Relaxed structures from a DFT study of atomic H adsorbed on Ru(10-15) precovered with 2.4 (Cp) per nm²

They can include metastable forms and reference structures, such as a clean host or a free molecule. Learned potentials proposed many of the starting structures, and made any amorphous part.

A slab (C20H21Ru100), relaxed in rev-vdW-DF2 with the first 50 atoms held:
141
Lattice="14.2115 0 0 -6.4626 11.9131 0 0 0 22.5" pbc="T T F"
Ru 7.378 0.919 6
Ru 6.086 3.301 6
Ru 4.793 5.684 6
Ru 3.501 8.067 6
Ru 2.208 10.449 6
Ru 0.273 0.148 6.134
Ru -1.02 2.53 6.134
Ru -2.312 4.913 6.134
Ru -3.605 7.296 6.134
Ru -4.897 9.678 6.134
Ru 4.793 1.058 6.804
Ru 3.501 3.441 6.804
Ru 2.208 5.824 6.804
Ru 0.916 8.206 6.804
Ru -0.377 10.589 6.804
Ru 11.899 0.287 6.937
Ru 10.607 2.67 6.937
Ru 9.314 5.053 6.937
Ru 8.022 7.435 6.937
Ru 6.729 9.818 6.937
Ru 2.208 1.198 7.607
Ru 0.916 3.581 7.607
Ru -0.377 5.963 7.607
Ru -1.669 8.346 7.607
Ru -2.962 10.729 7.607
Ru 9.314 0.427 7.741
Ru 8.022 2.81 7.741
Ru 6.729 5.192 7.741
Ru 5.437 7.575 7.741
Ru 4.144 9.957 7.741
Ru -0.377 1.338 8.411
Ru -1.669 3.72 8.411
Ru -2.962 6.103 8.411
Ru -4.254 8.485 8.411
Ru -5.547 10.868 8.411
Ru 6.729 0.567 8.544
Ru 5.437 2.949 8.544
Ru 4.144 5.332 8.544
Ru 2.852 7.714 8.544
Ru 1.559 10.097 8.544
Ru 11.25 1.477 9.214
Ru 9.957 3.86 9.214
Ru 8.665 6.242 9.214
Ru 7.372 8.625 9.214
Ru 6.08 11.008 9.214
Ru 4.144 0.706 9.348
Ru 2.852 3.089 9.348
Ru 1.559 5.471 9.348
Ru 0.267 7.854 9.348
Ru -1.026 10.237 9.348
Ru 8.668 1.617 10.007
Ru 7.374 4.004 10.023
Ru 6.089 6.385 10.01
Ru 4.79 8.772 10.001
Ru 3.497 11.148 10.014
Ru 1.57 0.849 10.136
Ru 0.277 3.225 10.131
Ru -1.014 5.603 10.126
Ru -2.31 7.999 10.129
Ru -3.595 10.377 10.121
Ru 6.082 1.757 10.777
Ru 4.793 4.142 10.782
Ru 3.497 6.528 10.782
Ru 2.207 8.904 10.774
Ru 0.912 11.291 10.79
Ru 13.178 0.968 10.93
Ru 11.863 3.381 10.912
Ru 10.582 5.742 10.942
Ru 9.293 8.135 10.944
Ru 8.015 10.512 10.927
Ru 3.452 1.879 11.618
Ru 2.182 4.279 11.639
Ru 0.89 6.641 11.638
Ru -0.432 9.02 11.611
Ru -1.694 11.412 11.644
Ru 10.577 1.126 11.735
Ru 9.285 3.484 11.716
Ru 7.997 5.892 11.705
Ru 6.698 8.261 11.718
Ru 5.415 10.651 11.7
Ru 0.894 1.998 12.332
Ru -1.72 6.809 12.315
Ru -2.987 9.141 12.334
Ru -4.259 11.553 12.319
Ru -0.421 4.399 12.403
Ru 5.385 6.044 12.449
Ru 7.987 1.253 12.451
Ru 4.126 8.374 12.451
Ru 6.708 3.646 12.554
Ru 2.846 10.79 12.553
Ru 12.482 2.138 13.077
Ru 10.014 6.954 13.095
Ru 7.447 11.677 13.129
Ru 5.386 1.418 13.229
Ru 11.265 4.604 13.178
Ru 2.891 6.202 13.205
Ru 1.561 8.524 13.229
Ru 8.717 9.342 13.153
Ru 0.271 10.925 13.247
Ru 4.13 3.85 13.262
H 9.978 5.463 14.126
C -0.332 4.75 14.618
H 1.015 2.969 14.705
C -0.011 3.355 14.673
C 6.683 4.329 14.709
H 0.406 5.546 14.738
C 3.403 10.14 14.716
C 2.746 11.409 14.732
C 7.067 2.952 14.79
H 7.385 5.158 14.802
H 4.482 10.013 14.799
H 9.732 0.445 14.855
H 8.103 2.623 14.903
C -1.748 4.892 15.003
C -1.187 2.601 15.084
C 5.254 4.42 15.077
H 6.435 8.724 15.076
C 2.435 9.097 15.095
C 7.245 9.452 15.068
C 7.062 10.902 15.119
C 1.332 11.199 15.099
C -5.824 11.482 15.14
C 5.904 2.146 15.175
C 11.944 3.566 15.232
C -4.865 10.366 15.153
C 4.786 3.08 15.31
C 8.622 9.136 15.298
C 1.151 9.761 15.256
H -3.798 10.486 15.34
H 0.9 0.556 15.525
H 4.826 5.311 15.538
H -2.129 5.783 15.501
H 6.151 11.371 15.497
H 9.021 8.176 15.626
H 13.083 1.676 15.659
H 2.732 8.216 15.668
H 0.809 11.91 15.739
H 5.981 1.278 15.832
H 11.019 3.348 15.765
H 0.309 9.32 15.789
H 3.873 2.829 15.852

A slab (C20H21Ru100), relaxed in rev-vdW-DF2 with the first 50 atoms held:
141
Lattice="14.2115 0 0 -6.4626 11.9131 0 0 0 22.5" pbc="T T F"
Ru 7.378 0.919 6
Ru 6.086 3.301 6
Ru 4.793 5.684 6
Ru 3.501 8.067 6
Ru 2.208 10.449 6
Ru 0.273 0.148 6.134
Ru -1.02 2.53 6.134
Ru -2.312 4.913 6.134
Ru -3.605 7.296 6.134
Ru -4.897 9.678 6.134
Ru 4.793 1.058 6.804
Ru 3.501 3.441 6.804
Ru 2.208 5.824 6.804
Ru 0.916 8.206 6.804
Ru -0.377 10.589 6.804
Ru 11.899 0.287 6.937
Ru 10.607 2.67 6.937
Ru 9.314 5.053 6.937
Ru 8.022 7.435 6.937
Ru 6.729 9.818 6.937
Ru 2.208 1.198 7.607
Ru 0.916 3.581 7.607
Ru -0.377 5.963 7.607
Ru -1.669 8.346 7.607
Ru -2.962 10.729 7.607
Ru 9.314 0.427 7.741
Ru 8.022 2.81 7.741
Ru 6.729 5.192 7.741
Ru 5.437 7.575 7.741
Ru 4.144 9.957 7.741
Ru -0.377 1.338 8.411
Ru -1.669 3.72 8.411
Ru -2.962 6.103 8.411
Ru -4.254 8.485 8.411
Ru -5.547 10.868 8.411
Ru 6.729 0.567 8.544
Ru 5.437 2.949 8.544
Ru 4.144 5.332 8.544
Ru 2.852 7.714 8.544
Ru 1.559 10.097 8.544
Ru 11.25 1.477 9.214
Ru 9.957 3.86 9.214
Ru 8.665 6.242 9.214
Ru 7.372 8.625 9.214
Ru 6.08 11.008 9.214
Ru 4.144 0.706 9.348
Ru 2.852 3.089 9.348
Ru 1.559 5.471 9.348
Ru 0.267 7.854 9.348
Ru -1.026 10.237 9.348
Ru 8.667 1.613 10.019
Ru 7.377 4.002 10.009
Ru 6.084 6.385 10.019
Ru 4.793 8.769 10.004
Ru 3.499 11.155 10.004
Ru 1.572 0.853 10.137
Ru 0.277 3.227 10.13
Ru -1.014 5.611 10.124
Ru -2.309 8 10.132
Ru -3.605 10.376 10.115
Ru 6.079 1.754 10.793
Ru 4.793 4.137 10.764
Ru 3.502 6.526 10.78
Ru 2.203 8.906 10.784
Ru 0.917 11.286 10.774
Ru 13.174 0.974 10.935
Ru 11.866 3.376 10.914
Ru 10.584 5.743 10.938
Ru 9.288 8.133 10.941
Ru 8.013 10.51 10.932
Ru 3.469 1.884 11.645
Ru 2.167 4.278 11.62
Ru 0.897 6.648 11.647
Ru -0.407 9.026 11.636
Ru -1.723 11.402 11.613
Ru 10.591 1.125 11.724
Ru 9.274 3.492 11.719
Ru 7.998 5.885 11.708
Ru 6.706 8.263 11.7
Ru 5.401 10.651 11.716
Ru 0.885 1.998 12.327
Ru -1.726 6.812 12.318
Ru -3.007 9.152 12.335
Ru -4.261 11.554 12.316
Ru -0.41 4.404 12.425
Ru 6.694 3.634 12.45
Ru 5.398 6.01 12.52
Ru 4.086 8.431 12.453
Ru 2.834 10.752 12.453
Ru 8.013 1.252 12.557
Ru 12.504 2.165 13.094
Ru 9.999 6.957 13.094
Ru 7.441 11.706 13.136
Ru 5.44 1.393 13.248
Ru 4.082 3.79 13.227
Ru 11.245 4.6 13.163
Ru 1.586 8.576 13.207
Ru 8.715 9.357 13.155
Ru 0.269 10.911 13.232
Ru 2.868 6.235 13.281
H 9.903 5.426 14.063
C -0.455 4.969 14.646
C 8.569 0.608 14.732
C 7.922 1.881 14.735
H 1.103 3.374 14.71
C 0.042 3.634 14.662
H 0.166 5.861 14.733
C 5.517 6.444 14.695
H 9.649 0.475 14.813
H 8.456 2.826 14.85
C 5.681 5.019 14.826
H 6.354 7.13 14.805
H 6.66 4.543 14.919
C -1.042 2.721 15.038
C -1.881 4.931 15.017
H 6.021 9.184 15.027
C 6.503 1.685 15.099
C 4.128 6.76 15.077
C 6.952 9.743 15.08
C 1.128 11.488 15.106
C 11.975 3.539 15.202
C -5.026 10.287 15.196
C 7.011 11.178 15.184
C -5.802 11.536 15.179
C 6.312 0.25 15.263
C 4.427 4.426 15.25
C 8.261 9.185 15.259
C 3.465 5.522 15.362
H 1.078 0.576 15.503
H 3.823 7.731 15.466
H -3.974 10.237 15.471
H 6.167 11.785 15.511
H -0.855 1.834 15.643
H -2.356 5.746 15.562
H 8.479 8.168 15.589
H 5.979 2.405 15.73
H 11.088 3.201 15.737
H 1.412 10.601 15.677
H -0.997 11.728 15.794
H 4.353 3.519 15.855
H 2.523 5.429 15.906

A slab (C20H21Ru100), relaxed in rev-vdW-DF2 with the first 50 atoms held:
141
Lattice="14.2115 0 0 -6.4626 11.9131 0 0 0 22.5" pbc="T T F"
Ru 7.378 0.919 6
Ru 6.086 3.301 6
Ru 4.793 5.684 6
Ru 3.501 8.067 6
Ru 2.208 10.449 6
Ru 0.273 0.148 6.134
Ru -1.02 2.53 6.134
Ru -2.312 4.913 6.134
Ru -3.605 7.296 6.134
Ru -4.897 9.678 6.134
Ru 4.793 1.058 6.804
Ru 3.501 3.441 6.804
Ru 2.208 5.824 6.804
Ru 0.916 8.206 6.804
Ru -0.377 10.589 6.804
Ru 11.899 0.287 6.937
Ru 10.607 2.67 6.937
Ru 9.314 5.053 6.937
Ru 8.022 7.435 6.937
Ru 6.729 9.818 6.937
Ru 2.208 1.198 7.607
Ru 0.916 3.581 7.607
Ru -0.377 5.963 7.607
Ru -1.669 8.346 7.607
Ru -2.962 10.729 7.607
Ru 9.314 0.427 7.741
Ru 8.022 2.81 7.741
Ru 6.729 5.192 7.741
Ru 5.437 7.575 7.741
Ru 4.144 9.957 7.741
Ru -0.377 1.338 8.411
Ru -1.669 3.72 8.411
Ru -2.962 6.103 8.411
Ru -4.254 8.485 8.411
Ru -5.547 10.868 8.411
Ru 6.729 0.567 8.544
Ru 5.437 2.949 8.544
Ru 4.144 5.332 8.544
Ru 2.852 7.714 8.544
Ru 1.559 10.097 8.544
Ru 11.25 1.477 9.214
Ru 9.957 3.86 9.214
Ru 8.665 6.242 9.214
Ru 7.372 8.625 9.214
Ru 6.08 11.008 9.214
Ru 4.144 0.706 9.348
Ru 2.852 3.089 9.348
Ru 1.559 5.471 9.348
Ru 0.267 7.854 9.348
Ru -1.026 10.237 9.348
Ru 8.668 1.617 10.007
Ru 7.374 4.005 10.023
Ru 6.089 6.385 10.011
Ru 4.79 8.772 10
Ru 3.497 11.147 10.014
Ru 1.57 0.849 10.136
Ru 0.277 3.225 10.131
Ru -1.014 5.603 10.126
Ru -2.31 8 10.129
Ru -3.596 10.377 10.121
Ru 6.083 1.756 10.775
Ru 4.794 4.142 10.783
Ru 3.497 6.527 10.783
Ru 2.206 8.904 10.774
Ru 0.912 11.291 10.79
Ru 13.178 0.969 10.93
Ru 11.863 3.381 10.912
Ru 10.582 5.742 10.942
Ru 9.292 8.135 10.944
Ru 8.015 10.512 10.927
Ru 3.453 1.881 11.62
Ru 2.183 4.279 11.64
Ru 0.89 6.641 11.639
Ru -0.432 9.02 11.612
Ru -1.694 11.412 11.645
Ru 10.577 1.126 11.735
Ru 9.285 3.484 11.716
Ru 7.996 5.892 11.706
Ru 6.698 8.261 11.719
Ru 5.415 10.651 11.7
Ru 0.894 1.999 12.333
Ru -1.721 6.809 12.315
Ru -2.988 9.141 12.334
Ru -4.259 11.553 12.319
Ru -0.421 4.399 12.403
Ru 5.384 6.044 12.45
Ru 7.986 1.253 12.451
Ru 4.126 8.373 12.451
Ru 6.704 3.643 12.55
Ru 2.845 10.79 12.552
Ru 12.48 2.139 13.077
Ru 10.014 6.955 13.095
Ru 7.447 11.678 13.129
Ru 5.381 1.415 13.228
Ru 11.265 4.604 13.178
Ru 2.891 6.202 13.206
Ru 1.56 8.525 13.229
Ru 8.716 9.342 13.153
Ru 0.271 10.925 13.248
Ru 4.132 3.851 13.267
H 9.977 5.464 14.125
C -0.332 4.75 14.618
H 1.009 2.965 14.707
C -0.015 3.354 14.674
C 6.713 4.276 14.709
H 0.408 5.544 14.738
C 3.4 10.138 14.717
C 2.752 11.411 14.73
C 7.044 2.883 14.801
H 7.447 5.077 14.805
H 4.478 10.005 14.801
H 9.744 0.445 14.852
H 8.067 2.515 14.907
C -1.748 4.896 15.004
C -1.194 2.604 15.085
C 5.29 4.421 15.079
H 6.427 8.73 15.072
C 2.425 9.102 15.097
C 7.239 9.456 15.066
C 7.059 10.906 15.119
C 1.336 11.212 15.099
C -5.826 11.483 15.142
C 5.854 2.127 15.193
C 11.939 3.572 15.233
C -4.869 10.364 15.155
C 4.772 3.103 15.325
C 8.615 9.136 15.297
C 1.146 9.775 15.258
H -3.802 10.482 15.343
H 0.9 0.556 15.527
H 4.889 5.334 15.519
H -2.127 5.79 15.499
H 6.149 11.377 15.495
H 9.01 8.174 15.624
H 7.279 0.016 15.733
H 13.073 1.679 15.662
H 2.716 8.22 15.673
H 5.896 1.245 15.836
H 11.013 3.358 15.765
H 0.301 9.338 15.79
H 3.849 2.889 15.865

A slab (C20H21Ru100), relaxed in rev-vdW-DF2 with the first 50 atoms held:
141
Lattice="14.2115 0 0 -6.4626 11.9131 0 0 0 22.5" pbc="T T F"
Ru 7.378 0.919 6
Ru 6.086 3.301 6
Ru 4.793 5.684 6
Ru 3.501 8.067 6
Ru 2.208 10.449 6
Ru 0.273 0.148 6.134
Ru -1.02 2.53 6.134
Ru -2.312 4.913 6.134
Ru -3.605 7.296 6.134
Ru -4.897 9.678 6.134
Ru 4.793 1.058 6.804
Ru 3.501 3.441 6.804
Ru 2.208 5.824 6.804
Ru 0.916 8.206 6.804
Ru -0.377 10.589 6.804
Ru 11.899 0.287 6.937
Ru 10.607 2.67 6.937
Ru 9.314 5.053 6.937
Ru 8.022 7.435 6.937
Ru 6.729 9.818 6.937
Ru 2.208 1.198 7.607
Ru 0.916 3.581 7.607
Ru -0.377 5.963 7.607
Ru -1.669 8.346 7.607
Ru -2.962 10.729 7.607
Ru 9.314 0.427 7.741
Ru 8.022 2.81 7.741
Ru 6.729 5.192 7.741
Ru 5.437 7.575 7.741
Ru 4.144 9.957 7.741
Ru -0.377 1.338 8.411
Ru -1.669 3.72 8.411
Ru -2.962 6.103 8.411
Ru -4.254 8.485 8.411
Ru -5.547 10.868 8.411
Ru 6.729 0.567 8.544
Ru 5.437 2.949 8.544
Ru 4.144 5.332 8.544
Ru 2.852 7.714 8.544
Ru 1.559 10.097 8.544
Ru 11.25 1.477 9.214
Ru 9.957 3.86 9.214
Ru 8.665 6.242 9.214
Ru 7.372 8.625 9.214
Ru 6.08 11.008 9.214
Ru 4.144 0.706 9.348
Ru 2.852 3.089 9.348
Ru 1.559 5.471 9.348
Ru 0.267 7.854 9.348
Ru -1.026 10.237 9.348
Ru 8.666 1.618 10.017
Ru 7.375 4.003 10.005
Ru 6.084 6.388 10.02
Ru 4.801 8.764 10.01
Ru 3.498 11.154 10.007
Ru 1.575 0.851 10.12
Ru 0.273 3.232 10.129
Ru -1.017 5.611 10.128
Ru -2.305 7.996 10.113
Ru -3.599 10.38 10.125
Ru 6.083 1.763 10.777
Ru 4.791 4.141 10.792
Ru 3.495 6.524 10.771
Ru 2.205 8.91 10.786
Ru 0.913 11.296 10.778
Ru 13.185 0.982 10.933
Ru 10.593 5.749 10.936
Ru 9.3 8.121 10.949
Ru 11.881 3.359 10.951
Ru 8.001 10.519 10.954
Ru 3.48 1.885 11.643
Ru 2.158 4.248 11.61
Ru 0.882 6.646 11.632
Ru -0.404 9.031 11.637
Ru -1.711 11.406 11.609
Ru 10.581 1.131 11.697
Ru 9.296 3.497 11.703
Ru 8 5.875 11.709
Ru 6.733 8.267 11.713
Ru 5.425 10.652 11.733
Ru 0.912 2.03 12.319
Ru -0.409 4.4 12.326
Ru -1.687 6.8 12.319
Ru -3.005 9.185 12.32
Ru -4.263 11.527 12.325
Ru 6.7 3.63 12.451
Ru 5.417 6.043 12.548
Ru 4.092 8.407 12.468
Ru 2.816 10.753 12.466
Ru 8.006 1.254 12.555
Ru 12.616 2.157 13.133
Ru 11.315 4.621 13.146
Ru 8.728 9.357 13.085
Ru 5.42 1.365 13.233
Ru 4.141 3.806 13.247
Ru 2.816 6.181 13.225
Ru 10.026 6.987 13.158
Ru 1.57 8.551 13.203
Ru 0.287 10.892 13.248
Ru 7.451 11.739 13.166
H 4.414 10.104 13.255
C 8.548 0.773 14.711
C 5.856 5.665 14.727
C 5.139 6.899 14.719
H 9.631 0.841 14.796
C 7.668 1.9 14.784
H 6.935 5.608 14.842
H 5.616 7.877 14.806
H 8.01 2.929 14.905
C -2.257 5.673 15.042
C -2.869 7.017 15.038
C 0.406 1.035 15.098
C 12.3 1.354 15.144
C -0.651 2.061 15.117
C 4.929 4.578 15.098
C 3.741 6.635 15.097
C 1.317 11.478 15.078
C 6.148 11.837 15.144
H 1.468 1.253 15.215
C 6.326 1.436 15.167
H -2.299 7.932 15.197
H 5.403 11.05 15.243
C 10.894 4.716 15.262
C 3.616 5.195 15.258
H -1.204 5.515 15.277
C 9.662 5.464 15.287
C 9.935 6.867 15.318
C 7.558 11.662 15.321
C -0.046 11.897 15.297
H 8.685 5.016 15.449
H 11.36 1.743 15.537
H -0.473 3.069 15.495
H 1.781 10.62 15.566
H 11.002 3.722 15.695
H 5.253 3.763 15.745
H 3.147 7.357 15.661
H 9.26 7.633 15.699
H 8.068 10.767 15.676
H 5.675 2.01 15.828
H 2.795 4.718 15.794
H -0.798 11.304 15.817

A slab (C20H20Ru100), relaxed in rev-vdW-DF2 with the first 50 atoms held:
140
Lattice="14.2115 0 0 -6.4626 11.9131 0 0 0 22.5" pbc="T T F"
Ru 7.378 0.919 6
Ru 6.086 3.301 6
Ru 4.793 5.684 6
Ru 3.501 8.067 6
Ru 2.208 10.449 6
Ru 0.273 0.148 6.134
Ru -1.02 2.53 6.134
Ru -2.312 4.913 6.134
Ru -3.605 7.296 6.134
Ru -4.897 9.678 6.134
Ru 4.793 1.058 6.804
Ru 3.501 3.441 6.804
Ru 2.208 5.824 6.804
Ru 0.916 8.206 6.804
Ru -0.377 10.589 6.804
Ru 11.899 0.287 6.937
Ru 10.607 2.67 6.937
Ru 9.314 5.053 6.937
Ru 8.022 7.435 6.937
Ru 6.729 9.818 6.937
Ru 2.208 1.198 7.607
Ru 0.916 3.581 7.607
Ru -0.377 5.963 7.607
Ru -1.669 8.346 7.607
Ru -2.962 10.729 7.607
Ru 9.314 0.427 7.741
Ru 8.022 2.81 7.741
Ru 6.729 5.192 7.741
Ru 5.437 7.575 7.741
Ru 4.144 9.957 7.741
Ru -0.377 1.338 8.411
Ru -1.669 3.72 8.411
Ru -2.962 6.103 8.411
Ru -4.254 8.485 8.411
Ru -5.547 10.868 8.411
Ru 6.729 0.567 8.544
Ru 5.437 2.949 8.544
Ru 4.144 5.332 8.544
Ru 2.852 7.714 8.544
Ru 1.559 10.097 8.544
Ru 11.25 1.477 9.214
Ru 9.957 3.86 9.214
Ru 8.665 6.242 9.214
Ru 7.372 8.625 9.214
Ru 6.08 11.008 9.214
Ru 4.144 0.706 9.348
Ru 2.852 3.089 9.348
Ru 1.559 5.471 9.348
Ru 0.267 7.854 9.348
Ru -1.026 10.237 9.348
Ru 8.666 1.618 10.005
Ru 7.376 4.006 10.024
Ru 6.091 6.383 10.008
Ru 4.79 8.771 10
Ru 3.497 11.147 10.015
Ru 1.57 0.851 10.134
Ru 0.274 3.229 10.13
Ru -1.013 5.606 10.118
Ru -2.31 8.001 10.126
Ru -3.597 10.378 10.12
Ru 6.084 1.756 10.775
Ru 4.794 4.143 10.781
Ru 3.495 6.526 10.784
Ru 2.206 8.903 10.774
Ru 0.912 11.291 10.79
Ru 13.175 0.971 10.93
Ru 11.871 3.372 10.908
Ru 10.58 5.744 10.924
Ru 8.013 10.515 10.931
Ru 9.292 8.138 10.951
Ru 3.452 1.879 11.616
Ru 2.174 4.278 11.646
Ru 0.892 6.64 11.639
Ru -0.431 9.021 11.61
Ru -1.695 11.41 11.647
Ru 10.576 1.122 11.727
Ru 9.292 3.487 11.73
Ru 8.003 5.892 11.724
Ru 6.698 8.261 11.72
Ru 5.417 10.65 11.698
Ru 0.896 2.005 12.322
Ru -1.719 6.812 12.307
Ru -2.986 9.142 12.332
Ru -4.26 11.556 12.318
Ru -0.427 4.399 12.432
Ru 5.386 6.044 12.449
Ru 7.987 1.255 12.452
Ru 4.126 8.373 12.451
Ru 6.704 3.644 12.553
Ru 2.846 10.79 12.552
Ru 12.493 2.152 13.091
Ru 11.228 4.58 13.114
Ru 10.013 6.958 13.076
Ru 7.448 11.696 13.129
Ru 5.382 1.415 13.228
Ru 2.891 6.202 13.207
Ru 1.564 8.525 13.229
Ru 8.72 9.347 13.16
Ru 0.273 10.926 13.249
Ru 4.126 3.848 13.261
C -0.066 3.669 14.702
C 6.684 4.302 14.713
C -0.594 4.991 14.67
C 3.41 10.142 14.712
C 2.755 11.412 14.727
C 7.052 2.92 14.798
H 0.999 3.438 14.78
H 7.394 5.124 14.807
H 0.009 5.896 14.763
H 4.488 10.014 14.796
H 9.744 0.448 14.85
H 8.083 2.576 14.907
C -2.029 4.924 15.014
C -1.138 2.728 15.052
C 5.256 4.41 15.079
H 6.431 8.788 15.11
C 2.439 9.101 15.093
C 7.246 9.509 15.09
C -4.854 10.404 15.143
C 7.077 10.961 15.133
C 1.341 11.207 15.098
C -5.805 11.529 15.133
C 5.879 2.13 15.183
C 11.858 3.524 15.186
C 4.773 3.077 15.314
C 8.622 9.182 15.308
C 1.157 9.769 15.255
H -3.786 10.518 15.326
H 0.933 0.605 15.499
H 4.837 5.308 15.533
H -2.537 5.733 15.542
H 6.173 11.443 15.512
H 7.284 0.007 15.737
H -0.954 1.837 15.655
H 10.96 3.162 15.687
H 2.734 8.221 15.669
H 9.013 8.227 15.657
H 5.943 1.255 15.833
H 0.315 9.33 15.792
H 3.854 2.836 15.852
